Relaxed point defects in MgCd2Te2S (Imm2)

Each is one defect in a periodic cell, named by the atoms that it adds and removes. Nearby atoms may have rearranged, and its site needn't be the most stable one. Unless it was free, the lattice is the bulk crystal's, which may come from another functional.

S in place of one Mg atom (Cd16Mg7S9Te16, charge -1, atomic moments summing to 0.6 μB), relaxed in r2SCAN+rVV10:
48
Lattice="0 -8.8379 6.177 0 8.8379 6.177 -13.3267 0 0" pbc="T T T"
Cd -11.357 2.277 2.582
Cd -1.978 2.306 2.606
Cd -11.103 -2.243 2.934
Cd -2.227 -2.199 2.893
Mg -6.66 -2.178 3.129
Mg -6.659 2.233 3.17
S -6.656 -4.384 4.3
S -6.66 0.017 4.316
S -6.669 4.465 4.292
Te -11.192 0.09 4.409
Te -2.134 0.109 4.413
Te -11.158 4.424 4.417
Te -2.164 4.46 4.428
Te -11.146 -4.491 4.539
Te -2.177 -4.444 4.512
Cd -8.744 0.034 5.81
Cd -4.581 0.037 5.817
Cd -8.727 4.445 5.82
Cd -4.604 4.465 5.816
Cd -8.674 -4.43 5.88
Cd -4.633 -4.408 5.879
Mg -13.324 -0.034 6.2
Mg -13.323 4.256 6.152
Mg -0.009 -4.325 6.293
S -13.285 7.411 6.313
S -0.011 -6.488 7.29
S 0 -2.148 7.43
S -0.012 2.121 7.375
Te -8.814 -2.175 7.533
Te -4.504 -2.164 7.548
Te -8.807 2.237 7.547
Te -4.547 2.252 7.536
Te -8.797 6.673 7.518
Te -4.54 6.702 7.501
Te -8.784 -6.644 7.569
Te -4.541 -6.63 7.567
S -13.323 6.005 7.872
Cd -11.293 2.183 8.908
Cd -2.071 2.207 8.903
Cd -11.267 -2.106 8.981
Cd -2.047 -2.058 8.998
Mg -6.667 -2.155 9.303
Mg -6.674 2.234 9.335
S -6.667 0.033 10.49
Te -11.306 0.064 10.696
Te -1.995 0.109 10.709
Cd -8.81 0.043 11.929
Cd -4.51 0.076 11.903

S in place of one Cd atom (Cd15Mg8S9Te16, charge +2), relaxed in r2SCAN+rVV10:
48
Lattice="0 -8.8379 6.177 0 8.8379 6.177 -13.3267 0 0" pbc="T T T"
Mg -0.023 -0.007 0.075
Cd -2.022 -2.24 2.74
Cd -2.027 2.241 2.736
Cd -11.196 -2.229 2.762
Cd -11.2 2.234 2.756
Mg -6.558 -2.213 3.171
Mg -6.569 2.199 3.179
S -6.668 -4.488 4.232
S -6.538 -0.01 4.234
S -6.672 4.475 4.236
Te -1.965 0.001 4.416
Te -11.193 -4.414 4.485
Te -2.132 -4.418 4.483
Te -11.198 4.418 4.479
Te -2.129 4.415 4.484
Te -11.183 0 4.701
Cd -8.695 -4.477 5.724
Cd -4.507 0.003 5.732
Cd -8.702 4.475 5.728
Cd -4.617 -4.462 5.798
Cd -4.616 4.456 5.797
S -8.95 -0.008 6.055
Mg -0.025 -4.472 6.284
Mg -0.023 4.462 6.287
Mg -0.132 -0.006 6.463
S -13.252 -6.671 7.446
S -0.067 -2.259 7.427
S -0.06 2.247 7.428
S -13.249 6.66 7.45
Te -4.48 -6.631 7.54
Te -4.547 -2.207 7.454
Te -8.973 -2.121 7.479
Te -8.96 2.119 7.481
Te -4.547 2.203 7.462
Te -4.468 6.627 7.531
Te -8.745 -6.578 7.584
Te -8.744 6.579 7.587
Cd -2.155 -2.243 8.939
Cd -2.15 2.245 8.934
Cd -11.473 -2.174 9.037
Cd -11.455 2.186 9.029
Mg -6.597 -2.145 9.284
Mg -6.596 2.128 9.289
S -6.663 -0.009 10.496
Te -2.123 0.002 10.603
Te -11.143 0.005 10.706
Cd -4.566 0.002 12.005
Cd -8.663 0 12.069

S in place of one Cd atom (Cd15Mg8S9Te16, charge +1, atomic moments summing to 0.6 μB), loosely relaxed in r2SCAN+rVV10:
48
Lattice="0 -8.8379 6.177 0 8.8379 6.177 -13.3267 0 0" pbc="T T T"
Mg -0.011 -0.006 0.075
Cd -11.212 -2.219 2.722
Cd -2.032 -2.205 2.725
Cd -11.215 2.222 2.712
Cd -2.036 2.213 2.722
Mg -6.578 -2.168 3.151
Mg -6.586 2.153 3.154
S -6.651 -4.436 4.244
S -6.594 -0.009 4.213
S -6.653 4.421 4.248
Te -2.08 0.003 4.431
Te -11.186 -4.377 4.499
Te -2.123 -4.406 4.451
Te -11.215 0.004 4.523
Te -11.191 4.376 4.49
Te -2.122 4.409 4.451
Cd -8.682 -4.412 5.744
Cd -4.616 0.001 5.713
Cd -8.689 4.41 5.742
Cd -4.597 -4.413 5.8
Cd -4.596 4.41 5.8
Mg -0.027 -4.43 6.269
S -9.075 -0.007 6.33
Mg -0.062 -0.003 6.313
Mg -0.025 4.423 6.272
S -13.282 -6.644 7.405
S -0.033 -2.223 7.416
S -0.029 2.216 7.419
S -13.277 6.635 7.409
Te -8.752 -6.565 7.542
Te -4.486 -6.606 7.515
Te -4.528 -2.183 7.489
Te -4.529 2.181 7.491
Te -8.75 6.557 7.547
Te -4.479 6.602 7.513
Te -8.909 -2.173 7.619
Te -8.906 2.162 7.612
Cd -2.11 -2.215 8.929
Cd -2.108 2.22 8.929
Cd -11.429 -2.217 9.041
Cd -11.42 2.225 9.041
Mg -6.569 -2.178 9.338
Mg -6.57 2.161 9.339
S -6.655 -0.009 10.506
Te -2.127 0.002 10.628
Te -11.158 0.001 10.689
Cd -4.575 -0.001 12.027
Cd -8.684 -0.005 12.057

Te in place of one Mg atom (Cd16Mg7S8Te17, charge +2), loosely relaxed in r2SCAN+rVV10:
48
Lattice="0 -8.8379 6.177 0 8.8379 6.177 -13.3267 0 0" pbc="T T T"
Te 0 0.004 0.17
Cd -11.251 -2.233 2.717
Cd -2.086 -2.242 2.726
Cd -11.233 2.241 2.729
Cd -2.08 2.232 2.724
Mg -6.666 -2.2 3.171
Mg -6.66 2.193 3.172
S -6.661 -4.39 4.33
S -6.663 -0.004 4.317
S -6.665 4.384 4.329
Te -11.193 0.001 4.387
Te -2.135 -0.004 4.39
Te -11.143 -4.389 4.481
Te -2.178 -4.396 4.487
Te -11.15 4.401 4.482
Te -2.18 4.392 4.477
Cd -8.74 0.009 5.792
Cd -4.588 -0.001 5.795
Cd -8.682 -4.353 5.869
Cd -4.641 -4.357 5.87
Cd -8.688 4.363 5.866
Cd -4.641 4.359 5.864
Mg -13.322 -4.208 6.143
Mg -0.004 4.203 6.145
Mg 0 -0.003 6.162
S -13.319 -6.331 7.398
S -13.321 -2.122 7.415
S -0.004 2.115 7.415
S -0.007 6.312 7.404
Te -8.789 -6.58 7.549
Te -8.797 6.587 7.549
Te -4.529 -6.585 7.551
Te -4.515 -2.153 7.603
Te -8.805 -2.145 7.598
Te -8.811 2.158 7.601
Te -4.517 2.153 7.597
Te -4.534 6.581 7.55
Cd -11.274 -2.331 8.876
Cd -2.039 -2.343 8.874
Cd -2.047 2.339 8.88
Cd -11.286 2.351 8.87
Mg -6.662 -2.235 9.388
Mg -6.661 2.23 9.386
S -6.661 -0.002 10.507
Te -11.2 0.011 10.626
Te -2.125 -0.005 10.631
Cd -8.6 0.004 12.157
Cd -4.724 -0.001 12.159

Te in place of one Mg atom (Cd16Mg7S8Te17, charge +1, atomic moments summing to 0.6 μB), loosely relaxed in r2SCAN+rVV10:
48
Lattice="0 -8.8379 6.177 0 8.8379 6.177 -13.3267 0 0" pbc="T T T"
Te -12.938 -0.003 0.456
Cd -2.111 -2.236 2.689
Cd -2.098 2.232 2.688
Cd -11.237 -2.265 2.768
Cd -11.227 2.274 2.773
Mg -6.655 -2.204 3.175
Mg -6.649 2.198 3.171
S -6.672 -4.409 4.313
S -6.672 -0.002 4.318
S -6.674 4.402 4.312
Te -2.186 -4.406 4.436
Te -11.201 0.004 4.412
Te -2.137 -0.001 4.375
Te -2.188 4.404 4.43
Te -11.149 -4.424 4.517
Te -11.151 4.433 4.519
Cd -4.627 -4.402 5.84
Cd -8.746 0.006 5.799
Cd -4.587 0.001 5.797
Cd -4.628 4.402 5.839
Cd -8.675 -4.384 5.881
Cd -8.675 4.39 5.882
Mg -0.039 -4.213 6.144
Mg -0.044 4.209 6.143
Mg -0.019 -0.003 6.176
S -13.294 -6.297 7.444
S -0.038 -2.126 7.413
S -0.044 2.122 7.413
S -13.307 6.287 7.449
Te -4.551 -6.628 7.521
Te -4.552 -2.189 7.546
Te -4.553 2.188 7.546
Te -4.562 6.627 7.52
Te -8.787 -6.604 7.569
Te -8.839 -2.162 7.588
Te -8.842 2.169 7.593
Te -8.794 6.609 7.571
Cd -11.324 -2.319 8.882
Cd -2.102 -2.22 8.915
Cd -2.106 2.219 8.92
Cd -11.333 2.332 8.88
Mg -6.674 -2.222 9.35
Mg -6.674 2.216 9.351
S -6.663 -0.003 10.479
Te -11.123 0.006 10.621
Te -2.128 -0.001 10.633
Cd -4.608 0.001 12.005
Cd -8.598 0.003 12.118

Mg in place of one S atom (Cd16Mg9S7Te16, charge +2), relaxed in r2SCAN+rVV10:
48
Lattice="0 -8.8379 6.177 0 8.8379 6.177 -13.3267 0 0" pbc="T T T"
Te -9.021 2.217 1.646
Te -4.302 2.206 1.647
Cd -11.875 2.216 2.489
Cd -1.447 2.212 2.487
Cd -11.17 -2.313 2.782
Cd -2.166 -2.341 2.762
Mg -6.661 2.207 3.194
Mg -6.666 -2.291 3.29
S -6.651 -0.022 4.322
S -6.67 4.438 4.32
Te -11.271 0.007 4.406
Te -2.027 -0.022 4.393
Te -11.292 4.446 4.399
Te -2.052 4.418 4.409
S -6.665 -4.47 4.51
Te -2.072 -4.55 4.73
Te -11.273 -4.529 4.74
Mg -0.025 -2.785 5.4
Mg -13.306 7.203 5.405
Mg -0.003 -6.628 5.786
Cd -8.762 0.037 5.763
Cd -4.532 0.015 5.758
Cd -8.786 4.41 5.761
Cd -4.56 4.391 5.761
Cd -8.687 -4.474 6.098
Cd -4.649 -4.484 6.101
Mg -13.315 0.244 6.301
Mg -0.005 4.175 6.304
Te -8.748 -2.102 7.596
Te -4.557 -2.115 7.604
S -13.324 -1.821 7.587
S -13.325 2.208 7.646
Te -8.751 2.222 7.557
Te -4.569 2.203 7.553
S -13.325 6.238 7.595
Te -8.765 6.538 7.605
Te -4.575 6.524 7.6
Cd -11.158 -2.076 8.937
Cd -11.135 2.228 8.929
Cd -2.188 2.197 8.928
Cd -2.151 -2.101 8.954
Mg -6.657 -2.132 9.464
Mg -6.66 2.207 9.452
S -6.66 0.046 10.687
Te -11.255 0.132 10.904
Te -2.057 0.112 10.911
Cd -8.68 0.069 12.276
Cd -4.64 0.059 12.276

Mg in place of one S atom (Cd16Mg9S7Te16, charge +4), loosely relaxed in r2SCAN+rVV10:
48
Lattice="0 -8.8379 6.177 0 8.8379 6.177 -13.3267 0 0" pbc="T T T"
Cd -11.17 -2.31 2.768
Cd -2.144 -2.298 2.76
Cd -10.805 2.207 3.234
Cd -2.471 2.233 3.232
Mg -6.656 -2.253 3.277
Mg -6.648 2.216 3.26
S -6.66 -0.026 4.311
S -6.66 4.455 4.32
S -6.664 -4.441 4.427
Te -11.199 -4.568 4.59
Te -2.136 -4.556 4.581
Te -11.253 -0.131 4.585
Te -2.058 -0.118 4.576
Te -11.264 4.551 4.587
Te -2.055 4.575 4.596
Mg -0.017 7.457 5.514
Mg -0.004 -3.176 5.62
Cd -8.693 -0.076 5.814
Cd -4.617 -0.076 5.8
Cd -8.702 4.521 5.814
Cd -4.621 4.526 5.816
Cd -8.664 -4.379 5.996
Cd -4.672 -4.38 6
Mg -13.323 0.199 6.438
Mg -13.317 4.203 6.468
Te -8.59 2.222 7.422
Te -4.756 2.22 7.41
Te -8.755 -6.619 7.623
Te -4.534 -6.613 7.632
Te -8.759 -2.165 7.64
Te -4.573 -2.157 7.633
S -0.002 -1.919 7.623
S -13.319 6.341 7.608
Te -8.76 6.593 7.649
Te -4.557 6.599 7.644
S -0.002 2.193 7.848
Cd -10.866 2.171 8.77
Cd -2.467 2.192 8.76
Cd -11.163 -2.103 8.945
Cd -2.171 -2.085 8.94
Mg -6.663 -2.161 9.457
Mg -6.669 2.212 9.469
Mg -0.008 2.195 10.53
S -6.668 0.028 10.608
Te -11.205 0.131 10.793
Te -2.135 0.148 10.791
Cd -8.659 -0.029 12.189
Cd -4.683 -0.017 12.191

Mg in place of one S atom (Cd16Mg9S7Te16, charge -2), relaxed in r2SCAN+rVV10:
48
Lattice="0 -8.8379 6.177 0 8.8379 6.177 -13.3267 0 0" pbc="T T T"
Mg -0.002 0.071 0.524
Cd -1.742 1.971 1.892
Mg -10.668 0.807 2.032
Cd -11.408 -2.246 2.786
Cd -2.136 -2.098 2.803
Mg -6.729 -2.13 3.141
Mg -6.565 2.216 3.265
S -6.78 -4.327 4.312
Te -11.258 4.124 4.314
Te -2.158 4.194 4.281
S -6.676 0.013 4.421
Te -2.213 0.19 4.395
S -6.703 4.399 4.447
Te -11.356 -4.424 4.473
Te -2.233 -4.339 4.492
Te -11.126 -0.041 4.611
Cd -8.9 -4.372 5.829
Cd -4.722 -4.384 5.849
Cd -4.479 4.446 5.807
Cd -8.934 4.458 5.806
Cd -4.538 0.014 5.909
Cd -8.697 -0.031 6.015
Mg -0.052 4.406 6.112
Mg -0.111 0.181 6.193
Mg -0.176 -4.01 6.372
Te -8.457 -6.643 7.425
S -0.065 2.294 7.446
S -0.111 6.504 7.417
S -0.09 -1.871 7.515
Te -4.595 6.671 7.529
Te -8.906 6.759 7.528
Te -4.536 -6.568 7.564
Te -4.529 -2.207 7.606
Te -8.842 2.275 7.622
Te -4.52 2.262 7.616
Cd -12.434 -6.108 7.665
Te -8.862 -2.268 7.681
Cd -11.393 -2.331 9.043
Cd -11.341 2.162 8.961
Cd -2.062 2.202 9.042
Cd -2.088 -2.222 9.1
Mg -6.657 -2.305 9.362
Mg -6.677 2.283 9.361
S -6.598 -0.014 10.372
Te -11.291 -0.041 10.696
Te -2.067 0.012 10.775
Cd -8.692 0.036 11.784
Cd -4.61 0.088 12.011

Mg in place of one S atom (Cd16Mg9S7Te16, charge -4), relaxed in r2SCAN+rVV10:
48
Lattice="0 -8.8379 6.177 0 8.8379 6.177 -13.3267 0 0" pbc="T T T"
Mg -0.221 0.059 0.364
Mg -1.573 2.326 1.822
Cd -11.283 -2.13 2.593
Cd -2.087 -2.041 2.72
Mg -6.713 2.216 3.073
Mg -6.659 -2.162 3.2
Cd -12.654 1.842 3.452
S -6.743 -4.405 4.291
Te -11.299 -4.33 4.329
Te -2.217 -4.323 4.342
S -6.64 0.033 4.345
Te -2.202 0.223 4.346
Te -2.13 4.185 4.273
S -6.646 4.356 4.386
Te -11.078 4.304 4.468
Te -11.042 -0.22 4.674
Cd -8.864 -4.517 5.817
Cd -4.648 -4.478 5.787
Cd -4.454 4.453 5.772
Cd -4.519 -0.056 5.854
Cd -8.735 4.498 5.908
Cd -8.595 -0.049 5.98
Mg 0 4.387 6.1
Mg -0.068 0.052 6.163
Mg -0.203 -4.233 6.347
Cd -12.09 -6.422 7.04
S -0.064 6.521 7.344
S -0.083 -2.025 7.431
S -0.027 2.23 7.372
Te -4.581 6.67 7.516
Te -8.939 -6.653 7.612
Te -4.503 -6.613 7.567
Te -8.79 -2.317 7.608
Te -4.618 -2.291 7.555
Te -8.844 2.22 7.612
Te -4.576 2.226 7.554
Te -8.738 6.76 7.552
Cd -11.332 -2.298 8.936
Cd -2.131 -2.323 8.923
Cd -2.081 2.2 8.917
Cd -11.357 2.151 8.995
Mg -6.693 2.214 9.342
Mg -6.688 -2.303 9.404
S -6.698 -0.023 10.44
Te -2.166 -0.063 10.566
Te -11.329 -0.086 10.68
Cd -8.793 0.119 11.946
Cd -4.618 0.072 11.975

Mg in place of one S atom (Cd16Mg9S7Te16, charge +3, atomic moments summing to 0.4 μB), relaxed in r2SCAN+rVV10:
48
Lattice="0 -8.8379 6.177 0 8.8379 6.177 -13.3267 0 0" pbc="T T T"
Te -8.978 2.214 1.624
Te -4.346 2.205 1.622
Cd -11.154 -2.36 2.724
Cd -2.172 -2.371 2.715
Cd -11.608 2.212 2.807
Cd -1.717 2.212 2.807
Mg -6.661 2.207 3.216
Mg -6.662 -2.291 3.306
S -6.659 -0.025 4.316
S -6.663 4.44 4.315
S -6.663 -4.472 4.499
Te -11.278 -0.102 4.472
Te -2.037 -0.113 4.465
Te -11.285 4.536 4.468
Te -2.046 4.526 4.477
Te -11.262 -4.538 4.714
Te -2.067 -4.543 4.711
Mg 0.001 -6.628 5.261
Mg -0.006 -2.742 5.348
Mg -13.319 7.166 5.357
Cd -8.734 0.005 5.784
Cd -4.58 -0.009 5.778
Cd -8.742 4.436 5.779
Cd -4.59 4.422 5.785
Cd -8.679 -4.468 6.079
Cd -4.65 -4.474 6.08
Mg -13.324 0.24 6.364
Mg -13.325 4.177 6.364
Te -8.714 2.22 7.518
Te -4.61 2.205 7.518
Te -8.734 -2.125 7.605
Te -4.584 -2.132 7.606
S 0.001 -1.862 7.58
S -13.324 6.276 7.587
Te -4.588 6.549 7.605
Te -8.738 6.558 7.607
S -13.325 2.208 7.701
Cd -2.167 -2.057 8.898
Cd -11.153 -2.045 8.891
Cd -11.065 2.218 8.892
Cd -2.258 2.21 8.891
Mg -6.659 -2.133 9.483
Mg -6.663 2.207 9.453
S -6.661 0.049 10.676
Te -11.257 0.126 10.884
Te -2.062 0.119 10.885
Cd -8.676 0.062 12.255
Cd -4.643 0.052 12.252

Mg in place of one S atom (Cd16Mg9S7Te16, charge +1, atomic moments summing to 0.4 μB), relaxed in r2SCAN+rVV10:
48
Lattice="0 -8.8379 6.177 0 8.8379 6.177 -13.3267 0 0" pbc="T T T"
Te -8.906 2.204 1.628
Te -4.42 2.217 1.628
Cd -11.809 2.123 2.303
Cd -1.527 2.314 2.336
Cd -11.142 -2.344 2.749
Cd -2.139 -2.329 2.81
Mg -6.663 2.209 3.227
Mg -6.663 -2.26 3.296
Te -11.304 -0.027 4.397
S -6.672 -0.018 4.37
Te -2.053 0.046 4.371
Te -11.282 4.368 4.371
S -6.658 4.438 4.368
Te -2.028 4.471 4.429
S -6.654 -4.455 4.476
Te -11.221 -4.522 4.713
Te -2.015 -4.511 4.783
Mg -13.254 -2.711 5.341
Mg -0.069 7.119 5.353
Cd -8.811 0.012 5.78
Cd -4.522 0.028 5.77
Cd -8.812 4.392 5.764
Cd -4.529 4.426 5.791
Mg -0.002 -6.629 5.999
Cd -8.656 -4.478 6.094
Cd -4.643 -4.481 6.076
Mg -0.035 0.259 6.297
Mg -13.286 4.156 6.31
Te -8.764 -2.122 7.62
Te -4.582 -2.117 7.595
S -13.322 -1.821 7.57
Te -8.781 2.207 7.572
Te -4.541 2.218 7.57
S -13.319 6.233 7.588
Te -8.733 6.541 7.585
Te -4.556 6.552 7.635
S -13.324 2.204 7.67
Cd -2.163 -2.073 8.919
Cd -11.178 -2.094 8.979
Cd -11.153 2.172 8.996
Cd -2.17 2.253 8.995
Mg -6.659 2.209 9.435
Mg -6.666 -2.157 9.47
S -6.665 0.035 10.653
Te -11.304 0.079 10.941
Te -2.093 0.106 10.891
Cd -8.685 0.069 12.243
Cd -4.66 0.062 12.267

Mg in place of one S atom (Cd16Mg9S7Te16, charge -1, atomic moments summing to 0.4 μB), relaxed in r2SCAN+rVV10:
48
Lattice="0 -8.8379 6.177 0 8.8379 6.177 -13.3267 0 0" pbc="T T T"
Mg -13.237 -0.096 0.349
Mg -10.591 0.523 1.929
Cd -1.847 2.575 2.125
Cd -2.13 -2.061 2.774
Cd -11.461 -2.408 3.017
Mg -6.792 -2.106 3.144
Mg -6.599 2.242 3.263
Te -2.122 0.318 4.239
Te -11.311 4.046 4.202
S -6.788 -4.329 4.28
S -6.668 0.039 4.406
S -6.748 4.443 4.419
Te -2.237 -4.282 4.481
Te -2.238 4.402 4.456
Te -11.112 -0.056 4.574
Te -11.402 -4.602 4.672
Cd -9.004 4.444 5.733
Cd -8.853 -4.409 5.834
Cd -4.736 -4.318 5.811
Cd -4.459 0.068 5.782
Cd -4.632 4.491 5.895
Cd -8.684 -0.009 6.002
Mg 0.001 4.373 6.129
Mg -0.1 0.132 6.156
Mg -0.294 -4.164 6.504
Te -8.515 -6.684 7.444
S -0.035 2.247 7.433
Te -4.467 -2.125 7.55
S -0.094 -1.941 7.489
S -0.037 6.457 7.471
Te -4.559 -6.49 7.56
Te -8.816 -2.27 7.635
Te -4.505 2.249 7.593
Te -8.856 2.303 7.602
Te -9.019 6.714 7.561
Te -4.628 6.728 7.573
Cd -12.498 -6.436 7.746
Cd -11.348 -2.391 8.962
Cd -11.329 2.125 8.97
Cd -2.044 2.294 9.01
Cd -2.076 -2.102 9.122
Mg -6.605 -2.269 9.31
Mg -6.669 2.278 9.329
S -6.544 -0.005 10.373
Te -11.193 -0.135 10.635
Te -2.035 0.134 10.817
Cd -8.611 -0.007 11.789
Cd -4.584 0.124 12.05

Mg in place of one S atom (Cd16Mg9S7Te16, charge -3, atomic moments summing to 0.3 μB), relaxed in r2SCAN+rVV10:
48
Lattice="0 -8.8379 6.177 0 8.8379 6.177 -13.3267 0 0" pbc="T T T"
Mg -0.046 -0.128 0.224
Mg -1.562 2.423 2.086
Cd -11.273 -2.13 2.628
Cd -2.123 -2.076 2.751
Mg -6.747 2.224 3.021
Mg -6.69 -2.179 3.175
Cd -12.533 1.834 3.468
S -6.715 -4.413 4.3
S -6.66 0.037 4.293
Te -2.187 0.239 4.298
S -6.673 4.37 4.342
Te -11.288 -4.345 4.353
Te -2.225 -4.333 4.383
Te -11.122 4.325 4.436
Te -2.184 4.257 4.354
Te -11.049 -0.247 4.725
Cd -8.835 -4.532 5.8
Cd -4.653 -4.448 5.836
Cd -4.533 -0.038 5.77
Cd -4.553 4.413 5.804
Cd -8.759 4.481 5.86
Cd -8.573 -0.012 5.977
Mg -0.012 4.374 6.115
Mg -0.091 0.056 6.168
Mg -0.178 -4.192 6.328
Cd -12.305 -6.54 6.968
S -0.116 -2.011 7.448
S -0.033 2.224 7.375
S -0.075 6.468 7.402
Te -8.767 6.737 7.52
Te -4.591 6.651 7.512
Te -9.039 -6.638 7.615
Te -4.456 -6.596 7.595
Te -8.736 -2.314 7.556
Te -4.575 -2.22 7.557
Te -8.832 2.243 7.606
Te -4.551 2.19 7.55
Cd -11.287 -2.328 8.822
Cd -2.07 2.219 8.931
Cd -2.126 -2.267 8.993
Cd -11.346 2.164 8.977
Mg -6.67 2.216 9.338
Mg -6.668 -2.263 9.389
S -6.684 0 10.468
Te -11.257 -0.143 10.563
Te -2.15 -0.009 10.644
Cd -8.793 0.13 11.958
Cd -4.624 0.079 12.016

Mg in place of one Te atom (Cd16Mg9S8Te15, charge +2), relaxed in r2SCAN+rVV10:
48
Lattice="0 -8.8379 6.177 0 8.8379 6.177 -13.3267 0 0" pbc="T T T"
Mg -0.113 -0.003 0.041
Cd -2.05 2.288 2.739
Cd -2.058 -2.275 2.752
Cd -11.488 -1.502 2.893
Cd -11.48 1.506 2.885
Mg -9.017 -0.004 2.97
Mg -6.648 -2.35 3.104
Mg -6.648 2.339 3.111
S -6.914 -0.004 4.263
Te -11.3 4.075 4.346
S -6.7 -4.451 4.369
Te -11.305 -4.073 4.356
Te -2.069 0.009 4.415
S -6.692 4.444 4.365
Te -2.157 -4.415 4.527
Te -2.143 4.421 4.524
Cd -8.871 -4.311 5.662
Cd -8.863 4.312 5.66
Cd -4.622 -4.46 5.86
Cd -4.445 0.003 5.896
Cd -4.611 4.464 5.856
Mg -13.293 -4.438 6.284
Mg -13.283 4.442 6.286
Cd -8.236 -0.002 6.461
Mg -0.365 0.003 6.569
S -0.002 -6.67 7.409
S -0.013 6.669 7.418
Te -8.898 -6.563 7.549
Te -4.609 -2.223 7.534
S -0.033 -2.226 7.456
Te -4.615 2.228 7.535
S -0.035 2.23 7.46
Te -8.898 6.563 7.548
Te -4.519 -6.657 7.577
Te -4.514 6.662 7.573
Te -8.919 -2.345 7.661
Te -8.917 2.335 7.655
Cd -2.143 -2.262 8.944
Cd -2.148 2.274 8.943
Cd -11.396 -2.306 9.097
Cd -11.395 2.312 9.097
Mg -6.699 -2.217 9.378
Mg -6.705 2.212 9.377
S -6.69 -0.002 10.481
Te -2.202 0.004 10.576
Te -11.223 0.002 10.69
Cd -8.72 -0.004 11.992
Cd -4.625 0.004 11.992

Mg in place of one Te atom (Cd16Mg9S8Te15, charge +4), relaxed in r2SCAN+rVV10:
48
Lattice="0 -8.8379 6.177 0 8.8379 6.177 -13.3267 0 0" pbc="T T T"
Mg -0.131 -0.004 0.094
Cd -11.382 -2.716 2.432
Cd -11.393 2.703 2.443
Cd -2.126 2.279 2.748
Cd -2.126 -2.258 2.754
Mg -8.635 -0.003 2.835
Mg -6.49 -2.372 3.257
Mg -6.494 2.364 3.26
S -6.784 -0.004 4.342
S -6.667 -4.495 4.396
Te -1.999 0.01 4.377
S -6.664 4.488 4.394
Te -2.273 -4.405 4.463
Te -2.273 4.422 4.461
Te -11.298 -4.391 4.577
Te -11.302 4.386 4.579
Cd -8.766 -4.226 5.681
Cd -8.766 4.227 5.674
Cd -4.315 0.006 5.907
Cd -4.634 -4.454 5.95
Cd -4.632 4.461 5.951
Mg -0.223 -4.363 6.251
Mg -0.228 4.36 6.255
Cd -8.122 -0.002 6.522
Mg -0.428 0.001 6.599
S -0.112 -6.599 7.353
S -0.111 6.595 7.359
Te -4.619 -2.188 7.545
S -0.078 -2.22 7.467
Te -4.621 2.196 7.547
S -0.081 2.219 7.472
Te -4.556 -6.702 7.558
Te -8.813 -6.565 7.613
Te -8.805 6.565 7.605
Te -4.552 6.709 7.556
Te -8.933 -2.326 7.688
Te -8.933 2.323 7.675
Cd -11.427 -2.194 9.044
Cd -2.176 -2.218 8.969
Cd -11.423 2.187 9.041
Cd -2.18 2.234 8.973
Mg -6.692 -2.197 9.382
Mg -6.699 2.194 9.378
S -6.742 0 10.494
Te -2.198 0.005 10.627
Te -11.285 -0.004 10.733
Cd -8.801 0.004 11.91
Cd -4.651 0.005 11.941

Mg in place of one Te atom (Cd16Mg9S8Te15, charge -2), relaxed in r2SCAN+rVV10:
48
Lattice="0 -8.8379 6.177 0 8.8379 6.177 -13.3267 0 0" pbc="T T T"
Mg -13.278 0.068 0.127
Cd -2.013 -2.136 2.696
Mg -11.378 -1.732 2.712
Cd -2.023 2.277 2.67
Mg -6.654 2.242 3.046
Mg -6.647 -2.204 3.081
Cd -11.818 1.067 3.07
Cd -9.077 -0.113 3.723
S -6.401 0.023 4.125
S -6.746 -4.377 4.317
Te -11.319 3.941 4.317
S -6.724 4.402 4.313
Te -11.229 -4.066 4.37
Te -2.198 -4.294 4.465
Te -1.962 0.07 4.457
Te -2.188 4.398 4.504
Cd -4.675 -4.312 5.816
Cd -4.484 0.045 5.774
Cd -8.905 4.252 5.755
Cd -4.678 4.387 5.833
Cd -8.817 -4.334 5.908
Cd -10.481 -0.073 6.113
Mg -0.001 -4.313 6.219
Mg -13.29 4.395 6.227
Mg -13.173 0.068 6.364
S -0.077 -6.509 7.263
S -13.288 6.612 7.35
Te -4.506 -6.555 7.483
S -0.075 -2.212 7.506
Te -8.853 2.079 7.521
S -0.081 2.304 7.536
Te -8.877 6.535 7.475
Te -4.491 6.637 7.497
Te -8.944 -6.606 7.603
Te -8.872 -2.127 7.614
Te -4.6 -2.135 7.579
Te -4.591 2.209 7.592
Cd -11.302 -2.448 9.04
Cd -2.142 -2.228 8.969
Cd -2.143 2.276 9.005
Cd -11.257 2.36 8.986
Mg -6.786 2.237 9.339
Mg -6.763 -2.198 9.379
S -6.707 0.03 10.517
Te -11.216 -0.016 10.604
Te -2.136 0.01 10.666
Cd -4.627 0.042 11.988
Cd -8.772 0.043 12.066

Mg in place of one Te atom (Cd16Mg9S8Te15, charge -4), relaxed in r2SCAN+rVV10:
48
Lattice="0 -8.8379 6.177 0 8.8379 6.177 -13.3267 0 0" pbc="T T T"
Mg -13.183 0.105 0.19
Cd -11.274 -1.337 2.528
Cd -2.003 -2.119 2.647
Cd -1.985 2.25 2.617
Mg -6.72 2.202 3.007
Mg -6.721 -2.166 3.08
Cd -11.625 0.954 3.989
S -6.439 0.017 4.171
S -6.67 -4.332 4.313
Te -11.164 -4.086 4.343
Te -11.26 3.983 4.268
S -6.693 4.38 4.259
Te -2.059 0.074 4.436
Te -2.15 -4.261 4.472
Te -2.187 4.371 4.462
Cd -8.983 0.52 4.849
Mg -10.919 -1.402 5.508
Cd -4.621 -4.286 5.835
Cd -4.51 0.033 5.788
Cd -8.875 4.259 5.757
Cd -4.666 4.395 5.803
Cd -8.76 -4.436 5.923
Mg -13.247 4.408 6.149
Mg -13.253 -4.337 6.216
Mg -13.179 0.252 6.247
S -0.081 6.602 7.201
S -0.011 -6.492 7.295
S -13.303 -2.143 7.423
Te -8.78 6.539 7.398
Te -4.518 -6.566 7.467
Te -8.819 -2.078 7.513
Te -8.805 2.079 7.54
S -0.039 2.362 7.543
Te -4.524 6.642 7.49
Te -8.985 -6.622 7.596
Te -4.54 -2.125 7.628
Te -4.552 2.222 7.597
Cd -2.007 -2.224 8.959
Cd -2.097 2.302 9.016
Cd -11.243 -2.415 9.093
Cd -11.202 2.305 9.055
Mg -6.761 2.287 9.346
Mg -6.766 -2.21 9.36
S -6.637 0.04 10.467
Te -11.157 -0.041 10.624
Te -2.055 0.032 10.663
Cd -4.56 0.029 11.947
Cd -8.684 0.071 12.059
